Relaxed surfaces of K4SSe (P4/mmm)

Miller indices refer to the conventional cell with roughly a = 5.3 Å, c = 7.5 Å. A slab's termination, or an adsorbate's site, needn't be the most stable one. Unless it was free, the lattice is the bulk crystal's, which may come from another functional.

A (101) slab (16 K, 4 S and 4 Se atoms), relaxed in r2SCAN:
24
Lattice="5.3448 0 0 0 9.2679 0 0 0 30.9014" pbc="T T F"
K 2.672 4.717 7.88
K 0 9.194 7.857
Se 2.672 1.557 8.862
S 0 6.181 8.951
K 0 3.133 10.03
K 2.672 7.697 10.006
K 2.672 1.602 12.197
K 0 6.143 12.173
S 0 3.096 13.269
Se 2.672 7.742 13.284
K 2.672 4.601 14.325
K 0 0.062 14.394
K 0 3.062 16.508
K 2.672 7.79 16.577
S 0 0.028 17.633
Se 2.672 4.649 17.618
K 2.672 1.522 18.705
K 0 6.249 18.729
K 2.672 4.695 20.895
K 0 9.259 20.871
Se 2.672 1.567 22.04
S 0 6.211 21.951
K 0 3.198 23.045
K 2.672 7.675 23.021

A (201) slab (20 K, 5 S and 5 Se atoms), relaxed in r2SCAN with the first 10 atoms held:
30
Lattice="5.3448 0 0 0 16.0584 0 0 0 28.1601" pbc="T T F"
Se 2.672 9.82 12.173
K 2.672 3.624 12.82
K 0 11.653 12.82
S 0 5.361 13.433
K 2.672 7.098 14.046
K 0 15.127 14.046
Se 2.672 0.901 14.693
K 0 2.735 15.34
K 2.672 10.764 15.34
S 0 12.501 15.953
K 2.672 5.246 7.801
S 0 6.918 8.606
K 2.672 8.538 9.012
K 0 0.756 9.05
Se 2.672 2.546 9.634
K 0 4.368 10.368
K 2.672 12.665 10.385
S 0 14.258 10.972
K 0 7.939 11.575
K 2.672 16.026 11.583
K 0 6.2 16.524
K 2.672 14.271 16.544
Se 2.672 8.046 17.214
K 0 9.772 17.734
K 2.672 1.957 17.789
S 0 3.687 18.424
K 2.672 5.34 19.096
K 0 13.703 19.076
Se 2.672 15.383 19.618
K 0 1.137 20.323

A (100) slab (24 K, 6 S and 6 Se atoms), relaxed in r2SCAN:
36
Lattice="5.3448 0 0 0 15.1428 0 0 0 31.5944" pbc="T T F"
K 0 1.91 7.927
K 0 5.662 7.927
Se 2.672 3.786 8.014
K 2.672 9.17 10.383
K 2.672 13.545 10.383
S 0 0.07 10.555
K 2.672 1.921 10.628
K 2.672 5.651 10.628
S 0 7.502 10.555
Se 2.672 11.357 12.875
K 0 9.41 13.074
K 0 13.304 13.074
K 0 1.869 13.224
K 0 5.702 13.224
Se 2.672 3.786 13.337
K 2.672 9.403 15.654
K 2.672 13.311 15.654
S 0 0 15.797
S 0 7.571 15.797
K 2.672 1.832 15.94
K 2.672 5.74 15.94
Se 2.672 11.357 18.257
K 0 9.44 18.37
K 0 13.274 18.37
K 0 1.839 18.52
K 0 5.733 18.52
Se 2.672 3.786 18.719
S 0 7.641 21.039
K 2.672 9.492 20.966
K 2.672 13.222 20.966
S 0 15.073 21.039
K 2.672 1.598 21.212
K 2.672 5.973 21.212
Se 2.672 11.357 23.58
K 0 9.481 23.667
K 0 13.233 23.667

A (112) slab (20 K, 5 S and 5 Se atoms), relaxed in r2SCAN:
30
Lattice="7.5587 0 0 0 10.6986 0 0 0 26.3306" pbc="T T F"
K 2.052 10.638 7.849
K 5.507 10.638 7.849
Se 3.779 2.696 7.928
K 2.011 5.42 7.89
K 5.548 5.42 7.89
S 3.779 8.014 8.057
Se 0 0.015 10.436
S 0 5.354 10.437
K 1.882 2.728 10.542
K 5.677 2.728 10.542
K 1.864 7.99 10.522
K 5.694 7.99 10.522
K 1.894 5.314 13.133
K 5.665 5.314 13.133
K 1.894 0.062 13.197
K 5.665 0.062 13.197
S 3.779 2.688 13.165
Se 3.779 8.037 13.165
K 1.882 2.648 15.789
K 5.677 2.648 15.789
K 1.864 8.085 15.809
K 5.694 8.085 15.809
S 0 0.022 15.894
Se 0 5.362 15.894
S 3.779 8.061 18.274
Se 3.779 2.681 18.403
K 2.011 10.655 18.441
K 5.548 10.655 18.441
K 2.052 5.437 18.482
K 5.507 5.437 18.482

A (100) slab (24 K, 6 S and 6 Se atoms), relaxed in r2SCAN:
36
Lattice="5.3448 0 0 0 15.1428 0 0 0 31.5944" pbc="T T F"
K 2.672 5.8 7.857
K 2.672 9.343 7.857
S 0 7.571 8.081
K 0 2.041 10.467
Se 2.672 3.809 10.49
Se 2.672 11.334 10.49
K 0 13.102 10.467
K 0 5.764 10.593
K 0 9.378 10.593
S 0 0 12.97
K 2.672 1.841 13.1
K 2.672 13.302 13.1
K 2.672 5.749 13.175
K 2.672 9.394 13.175
S 0 7.571 13.282
K 0 1.848 15.717
K 0 13.295 15.717
Se 2.672 3.786 15.797
Se 2.672 11.357 15.797
K 0 5.724 15.877
K 0 9.419 15.877
S 0 0 18.312
K 2.672 1.823 18.42
K 2.672 13.32 18.42
K 2.672 5.731 18.495
K 2.672 9.412 18.495
S 0 7.571 18.624
K 0 1.807 21.002
K 0 13.336 21.002
Se 2.672 3.762 21.105
K 0 5.531 21.127
K 0 9.612 21.127
Se 2.672 11.38 21.105
S 0 0 23.514
K 2.672 1.772 23.738
K 2.672 13.371 23.738

A (001) slab (8 K, 2 S and 2 Se atoms), relaxed in r2SCAN with the first 4 atoms held:
12
Lattice="5.3448 0 0 0 5.3448 0 0 0 30.7028" pbc="T T F"
Se 2.672 2.672 13.408
K 2.672 0 15.351
K 0 2.672 15.351
S 0 0 17.193
K 2.672 0 8.213
S 0 0 9.643
K 0 2.672 11.28
K 2.672 0 11.633
K 0 2.672 18.902
K 2.672 0 19.163
Se 2.672 2.672 20.957
K 0 2.672 22.503

A (001) slab (16 K, 4 S and 4 Se atoms), relaxed in r2SCAN:
24
Lattice="7.5587 0 0 0 7.5587 0 0 0 30.7028" pbc="T T F"
S 0 0 8.366
K 1.823 1.823 9.661
K 5.735 1.823 9.661
K 1.823 5.735 9.661
K 5.735 5.735 9.661
Se 3.779 0 11.584
Se 0 3.779 11.584
K 1.881 1.881 13.518
K 5.677 1.881 13.518
K 1.881 5.677 13.518
K 5.677 5.677 13.518
S 3.779 3.779 15.338
S 0 0 15.365
K 1.898 1.898 17.185
K 5.661 1.898 17.185
K 1.898 5.661 17.185
K 5.661 5.661 17.185
Se 3.779 0 19.119
Se 0 3.779 19.119
K 1.956 1.956 21.041
K 5.603 1.956 21.041
K 1.956 5.603 21.041
K 5.603 5.603 21.041
S 3.779 3.779 22.337

A (101) slab (24 K, 6 S and 6 Se atoms), relaxed in r2SCAN with the first 12 atoms held:
36
Lattice="5.3448 0 0 0 9.2679 0 0 0 39.6343" pbc="T T F"
K 0 3.067 16.513
K 2.672 7.784 16.572
S 0 0.021 17.634
Se 2.672 4.655 17.634
K 2.672 1.526 18.696
K 0 6.243 18.755
K 2.672 4.702 20.938
K 0 9.252 20.879
Se 2.672 1.572 22
S 0 6.206 22
K 0 3.16 23.121
K 2.672 7.711 23.063
K 2.672 4.717 7.88
K 0 9.194 7.857
Se 2.672 1.557 8.862
S 0 6.181 8.951
K 0 3.133 10.03
K 2.672 7.697 10.006
K 2.672 1.602 12.197
K 0 6.143 12.173
S 0 3.096 13.269
Se 2.672 7.742 13.284
K 2.672 4.601 14.325
K 0 0.062 14.394
K 0 6.165 25.24
K 2.672 1.626 25.309
S 0 3.131 26.366
Se 2.672 7.753 26.35
K 2.672 4.625 27.438
K 0 0.085 27.462
K 0 3.094 29.604
K 2.672 7.798 29.628
S 0 0.047 30.684
Se 2.672 4.67 30.773
K 2.672 1.511 31.754
K 0 6.301 31.778
